Relaxed structures from a DFT study of the Si adatom on Si-terminated fluorite NiSi2(311)

They can include metastable forms and reference structures, such as a clean host or a free molecule. Learned potentials proposed many of the starting structures, and made any amorphous part.

A slab (Ni25Si61), relaxed in r2SCAN with the first 35 atoms held:
86
Lattice="9.5214 -6.3158 0 9.5214 6.3158 0 0 0 24" pbc="T T F"
Si 1.904 0.574 6.5
Si 5.713 0.574 6.5
Si 9.521 0.574 6.5
Si 13.33 0.574 6.5
Si 17.139 0.574 6.5
Si 3.809 -1.148 7.312
Si 7.617 -1.148 7.312
Si 11.426 -1.148 7.312
Si 15.234 -1.148 7.312
Si 9.521 5.167 7.312
Ni 9.521 -5.167 7.718
Ni 3.809 1.148 7.718
Ni 7.617 1.148 7.718
Ni 11.426 1.148 7.718
Ni 15.234 1.148 7.718
Si 5.713 -2.871 8.124
Si 9.521 -2.871 8.124
Si 13.33 -2.871 8.124
Si 7.617 3.445 8.124
Si 11.426 3.445 8.124
Si 7.617 -4.593 8.936
Si 11.426 -4.593 8.936
Si 5.713 1.723 8.936
Si 9.521 1.723 8.936
Si 13.33 1.723 8.936
Ni 3.808 -2.297 9.342
Ni 7.617 -2.297 9.342
Ni 11.426 -2.297 9.342
Ni 15.234 -2.297 9.342
Ni 9.521 4.019 9.342
Si 0 0 9.748
Si 3.808 0 9.748
Si 7.617 0 9.748
Si 11.426 0 9.748
Si 15.234 0 9.748
Si 11.426 4.557 10.529
Si 5.711 -1.785 10.572
Si 9.521 -1.788 10.574
Si 13.33 -1.788 10.574
Si 7.619 4.531 10.572
Ni 1.904 0.536 10.942
Ni 5.705 0.529 10.958
Ni 9.518 0.512 10.968
Ni 13.334 0.512 10.968
Ni 17.147 0.529 10.958
Si 9.515 2.824 11.341
Si 13.336 2.824 11.341
Si 7.624 -3.481 11.366
Si 11.426 -3.487 11.362
Si 5.706 2.835 11.366
Si 9.535 -5.275 12.196
Si 3.795 1.04 12.196
Si 7.602 1.038 12.206
Si 15.249 1.038 12.206
Si 11.426 1.102 12.162
Ni 5.704 -2.998 12.538
Ni 7.626 3.318 12.538
Ni 11.426 3.369 12.456
Ni 9.533 -2.98 12.576
Ni 13.318 -2.98 12.576
Si 1.904 -0.691 12.951
Si 5.702 -0.701 12.982
Si 9.53 -0.674 13.009
Si 13.321 -0.674 13.008
Si 17.15 -0.701 12.982
Si 11.426 -2.3 13.824
Si 3.788 -2.475 13.883
Si 7.604 -2.464 13.891
Si 15.248 -2.465 13.891
Si 9.542 3.841 13.883
Ni 3.808 -0.165 14.142
Ni 7.605 -0.164 14.145
Ni 15.247 -0.165 14.144
Ni 11.426 0.031 14.14
Ni 9.522 6.151 14.142
Si 9.477 -4.184 14.614
Si 3.853 2.131 14.614
Si 11.426 2.331 14.611
Si 7.585 2.194 14.662
Si 15.267 2.193 14.662
Si 1.904 0.417 15.313
Si 5.71 0.523 15.305
Si 17.142 0.523 15.305
Si 9.492 0.606 15.277
Si 13.36 0.606 15.277
Si 11.426 -3.512 15.928

A slab (Ni25Si61), relaxed in r2SCAN with the first 35 atoms held:
86
Lattice="9.5214 -6.3158 0 9.5214 6.3158 0 0 0 24" pbc="T T F"
Si 1.904 0.574 6.5
Si 5.713 0.574 6.5
Si 9.521 0.574 6.5
Si 13.33 0.574 6.5
Si 17.139 0.574 6.5
Si 3.809 -1.148 7.312
Si 7.617 -1.148 7.312
Si 11.426 -1.148 7.312
Si 15.234 -1.148 7.312
Si 9.521 5.167 7.312
Ni 9.521 -5.167 7.718
Ni 3.809 1.148 7.718
Ni 7.617 1.148 7.718
Ni 11.426 1.148 7.718
Ni 15.234 1.148 7.718
Si 5.713 -2.871 8.124
Si 9.521 -2.871 8.124
Si 13.33 -2.871 8.124
Si 7.617 3.445 8.124
Si 11.426 3.445 8.124
Si 7.617 -4.593 8.936
Si 11.426 -4.593 8.936
Si 5.713 1.723 8.936
Si 9.521 1.723 8.936
Si 13.33 1.723 8.936
Ni 3.808 -2.297 9.342
Ni 7.617 -2.297 9.342
Ni 11.426 -2.297 9.342
Ni 15.234 -2.297 9.342
Ni 9.521 4.019 9.342
Si 0 0 9.748
Si 3.808 0 9.748
Si 7.617 0 9.748
Si 11.426 0 9.748
Si 15.234 0 9.748
Si 5.715 -1.747 10.527
Si 7.615 4.569 10.527
Si 9.519 -1.788 10.576
Si 13.332 -1.788 10.576
Si 11.426 4.456 10.635
Ni 9.498 0.542 10.944
Ni 13.353 0.542 10.944
Ni 1.904 0.481 10.957
Ni 5.71 0.541 10.976
Ni 17.142 0.541 10.976
Si 7.641 -3.475 11.331
Si 5.688 2.84 11.331
Si 11.426 -3.504 11.38
Si 9.524 2.832 11.389
Si 13.328 2.832 11.389
Si 9.546 -5.256 12.2
Si 11.425 0.848 12.212
Si 3.784 1.059 12.2
Si 7.602 1.108 12.22
Si 15.249 1.108 12.22
Ni 5.762 -2.917 12.445
Ni 7.568 3.399 12.445
Ni 9.497 -2.96 12.597
Ni 13.354 -2.96 12.597
Ni 11.426 3.153 12.756
Si 9.403 -0.689 12.913
Si 13.448 -0.689 12.913
Si 1.904 -0.793 12.972
Si 5.753 -0.656 13.011
Si 17.098 -0.656 13.011
Si 3.907 -2.484 13.886
Si 7.555 -2.377 13.919
Si 15.297 -2.378 13.919
Ni 11.426 -0.818 13.879
Si 9.422 3.831 13.886
Ni 3.799 -0.197 14.113
Ni 9.53 6.119 14.113
Ni 7.634 0.016 14.255
Ni 15.217 0.017 14.255
Si 9.384 -4.227 14.603
Si 11.425 1.691 14.588
Si 3.945 2.089 14.603
Si 7.568 2.37 14.594
Si 15.282 2.37 14.594
Si 11.425 -3.032 14.862
Si 1.904 0.376 15.229
Si 9.72 0.177 15.287
Si 13.132 0.178 15.287
Si 5.641 0.441 15.393
Si 17.21 0.441 15.393
Si 11.426 -1.169 16.296

A slab (Ni25Si61), relaxed in r2SCAN with the first 35 atoms held:
86
Lattice="9.5214 -6.3158 0 9.5214 6.3158 0 0 0 24" pbc="T T F"
Si 1.904 0.574 6.5
Si 5.713 0.574 6.5
Si 9.521 0.574 6.5
Si 13.33 0.574 6.5
Si 17.139 0.574 6.5
Si 3.809 -1.148 7.312
Si 7.617 -1.148 7.312
Si 11.426 -1.148 7.312
Si 15.234 -1.148 7.312
Si 9.521 5.167 7.312
Ni 9.521 -5.167 7.718
Ni 3.809 1.148 7.718
Ni 7.617 1.148 7.718
Ni 11.426 1.148 7.718
Ni 15.234 1.148 7.718
Si 5.713 -2.871 8.124
Si 9.521 -2.871 8.124
Si 13.33 -2.871 8.124
Si 7.617 3.445 8.124
Si 11.426 3.445 8.124
Si 7.617 -4.593 8.936
Si 11.426 -4.593 8.936
Si 5.713 1.723 8.936
Si 9.521 1.723 8.936
Si 13.33 1.723 8.936
Ni 3.808 -2.297 9.342
Ni 7.617 -2.297 9.342
Ni 11.426 -2.297 9.342
Ni 15.234 -2.297 9.342
Ni 9.521 4.019 9.342
Si 0 0 9.748
Si 3.808 0 9.748
Si 7.617 0 9.748
Si 11.426 0 9.748
Si 15.234 0 9.748
Si 5.709 -1.774 10.544
Si 13.33 -1.76 10.532
Si 11.43 4.542 10.544
Si 9.52 -1.796 10.584
Si 7.619 4.52 10.585
Ni 1.902 0.526 10.945
Ni 5.715 0.526 10.945
Ni 9.516 0.517 10.975
Ni 13.33 0.523 10.959
Ni 17.144 0.517 10.975
Si 11.415 -3.487 11.347
Si 5.723 2.829 11.348
Si 13.33 2.827 11.33
Si 7.622 -3.485 11.364
Si 9.516 2.831 11.364
Si 9.535 -5.302 12.229
Si 7.604 1.014 12.23
Si 3.809 1.077 12.16
Si 11.425 1.072 12.193
Si 15.235 1.071 12.193
Ni 5.69 -2.964 12.498
Ni 13.329 -2.949 12.485
Ni 11.449 3.352 12.497
Ni 9.536 -3.01 12.577
Ni 7.603 3.306 12.578
Si 1.924 -0.686 12.969
Si 5.694 -0.686 12.969
Si 9.52 -0.701 12.997
Si 13.33 -0.66 12.989
Si 17.14 -0.701 12.997
Si 7.591 -2.503 13.873
Si 3.808 -2.425 13.883
Si 11.427 -2.393 13.877
Si 15.232 -2.392 13.876
Si 9.549 3.814 13.872
Ni 3.809 -0.02 14.148
Ni 7.616 -0.228 14.161
Ni 11.416 -0.08 14.152
Ni 15.244 -0.08 14.151
Ni 9.523 6.089 14.161
Si 11.416 2.267 14.648
Si 15.244 2.266 14.649
Si 3.809 2.45 14.582
Si 9.554 -4.152 14.701
Si 7.584 2.162 14.701
Si 1.83 0.466 15.287
Si 5.788 0.466 15.287
Si 9.489 0.587 15.287
Si 13.33 0.622 15.281
Si 17.17 0.587 15.287
Si 3.809 1.105 16.478

A slab (Ni25Si61), relaxed in r2SCAN with the first 35 atoms held:
86
Lattice="9.5214 -6.3158 0 9.5214 6.3158 0 0 0 24" pbc="T T F"
Si 1.904 0.574 6.5
Si 5.713 0.574 6.5
Si 9.521 0.574 6.5
Si 13.33 0.574 6.5
Si 17.139 0.574 6.5
Si 3.809 -1.148 7.312
Si 7.617 -1.148 7.312
Si 11.426 -1.148 7.312
Si 15.234 -1.148 7.312
Si 9.521 5.167 7.312
Ni 9.521 -5.167 7.718
Ni 3.809 1.148 7.718
Ni 7.617 1.148 7.718
Ni 11.426 1.148 7.718
Ni 15.234 1.148 7.718
Si 5.713 -2.871 8.124
Si 9.521 -2.871 8.124
Si 13.33 -2.871 8.124
Si 7.617 3.445 8.124
Si 11.426 3.445 8.124
Si 7.617 -4.593 8.936
Si 11.426 -4.593 8.936
Si 5.713 1.723 8.936
Si 9.521 1.723 8.936
Si 13.33 1.723 8.936
Ni 3.808 -2.297 9.342
Ni 7.617 -2.297 9.342
Ni 11.426 -2.297 9.342
Ni 15.234 -2.297 9.342
Ni 9.521 4.019 9.342
Si 0 0 9.748
Si 3.808 0 9.748
Si 7.617 0 9.748
Si 11.426 0 9.748
Si 15.234 0 9.748
Si 5.709 -1.765 10.544
Si 11.432 4.565 10.533
Si 9.519 -1.799 10.601
Si 13.332 -1.764 10.559
Si 7.622 4.533 10.561
Ni 1.908 0.548 10.929
Ni 5.705 0.531 10.936
Ni 9.514 0.506 10.979
Ni 13.33 0.53 10.965
Ni 17.143 0.522 10.961
Si 9.529 2.826 11.344
Si 13.333 2.832 11.329
Si 7.625 -3.484 11.361
Si 11.437 -3.484 11.408
Si 5.708 2.828 11.361
Si 9.538 -5.287 12.198
Si 7.593 1.038 12.209
Si 3.812 1.101 12.24
Si 11.421 1.104 12.167
Si 15.246 1.076 12.192
Ni 5.7 -2.965 12.485
Ni 13.36 -2.911 12.531
Ni 7.636 3.324 12.515
Ni 11.446 3.374 12.474
Ni 9.501 -2.995 12.627
Si 1.919 -0.671 12.931
Si 5.672 -0.685 12.947
Si 9.507 -0.693 13.033
Si 13.317 -0.653 13.021
Si 17.108 -0.703 12.988
Si 15.242 -2.401 13.817
Si 11.483 -2.342 13.797
Si 3.809 -2.459 13.891
Si 7.551 -2.445 13.892
Si 9.536 3.822 13.854
Ni 3.798 -0.149 14.142
Ni 11.391 0.002 14.129
Ni 9.488 6.096 14.129
Ni 7.574 -0.16 14.163
Ni 15.238 -0.061 14.168
Si 7.517 2.222 14.626
Si 11.405 2.306 14.615
Si 15.239 2.273 14.614
Si 9.441 -4.212 14.68
Si 5.674 0.576 15.191
Si 1.808 0.328 15.264
Si 17.151 0.53 15.324
Si 9.454 0.659 15.282
Si 13.308 0.66 15.258
Si 11.396 -3.512 15.857
Si 3.614 1.068 16.439
